Relaxed structures: R-3m CdCl2(0001) on P63/mmc TlInS2(0001)

2 cells of CdCl2(0001) on 2 of TlInS2(0001), with [1-210] along [2-1-10]; the film is strained by +0.1% and +0.1% in the plane and +0.2% along its normal. The learned potential PET-MAD placed the film on the substrate, for up to three pairs of terminations. DFT then relaxed up to 6 Å on each side of the interface, with the rest of the substrate held and the rest of the film rigid, and the same atoms of each slab alone.

The interface (8 Cd, 16 Cl, 6 In, 12 S and 6 Tl atoms), relaxed in r2SCAN+rVV10:
48
Lattice="-1.9211 3.3274 0 -5.7632 -3.3274 0 0 0 60.48" pbc="T T F"
Tl -3.81 -2.198 7.744
S -5.748 -1.098 9.683
S -1.937 -1.115 9.72
In -3.823 0.012 11.14
In -0.019 -0.008 11.142
S -3.865 -2.229 12.581
S -1.905 1.121 12.586
Tl -5.763 -1.109 14.858
Tl -1.921 -1.109 14.858
S -3.842 -2.218 17.131
S -1.921 1.109 17.131
In -3.842 0 18.575
In 0 0 18.575
S -5.763 -1.109 20.018
S -1.921 -1.109 20.018
Tl -3.842 -2.218 22.291
Tl -1.921 1.109 22.291
S -5.746 -1.101 24.56
S -3.856 2.209 24.553
In -3.826 0.008 25.991
In -1.936 3.317 26.01
S -1.914 1.111 27.427
S -5.77 1.102 27.464
Tl -5.799 -1.136 29.351
Cl -5.801 1.046 32.401
Cl -1.98 1.031 32.382
Cd -3.889 -0.07 33.846
Cd -1.974 3.252 33.812
Cl -5.823 -1.188 35.25
Cl -3.885 2.149 35.266
Cl -3.896 -0.084 38.209
Cl -1.975 3.243 38.209
Cd -5.818 -1.192 39.648
Cd -3.897 2.135 39.648
Cl -5.818 1.026 41.087
Cl -1.976 1.026 41.087
Cl -5.817 -1.193 44.012
Cl -3.896 2.134 44.012
Cd -5.818 1.026 45.451
Cd -1.976 1.026 45.451
Cl -3.897 -0.083 46.891
Cl -1.976 3.245 46.891
Cl -5.821 1.023 49.85
Cl -1.979 1.023 49.85
Cd -3.901 -0.085 51.285
Cd -1.98 3.242 51.285
Cl -5.823 -1.195 52.727
Cl -3.902 2.133 52.727

The strained slab of R-3m CdCl2(0001) alone (8 Cd and 16 Cl atoms), relaxed in r2SCAN+rVV10:
24
Lattice="-1.9211 3.3274 0 -5.7632 -3.3274 0 0 0 33.6" pbc="T T F"
Cl -5.823 1.007 6.623
Cl -1.981 1.007 6.623
Cd -3.902 -0.101 8.065
Cd -1.98 3.227 8.065
Cl -5.823 -1.21 9.499
Cl -3.902 2.118 9.499
Cl -3.9 -0.101 12.459
Cl -1.979 3.226 12.459
Cd -5.822 -1.209 13.899
Cd -3.901 2.118 13.899
Cl -5.822 1.01 15.338
Cl -1.98 1.01 15.338
Cl -5.821 -1.21 18.262
Cl -3.9 2.117 18.262
Cd -5.822 1.009 19.702
Cd -1.98 1.009 19.702
Cl -3.901 -0.099 21.141
Cl -1.98 3.228 21.141
Cl -5.825 1.006 24.101
Cl -1.983 1.006 24.101
Cd -3.905 -0.102 25.536
Cd -1.984 3.226 25.536
Cl -5.827 -1.212 26.977
Cl -3.906 2.116 26.977
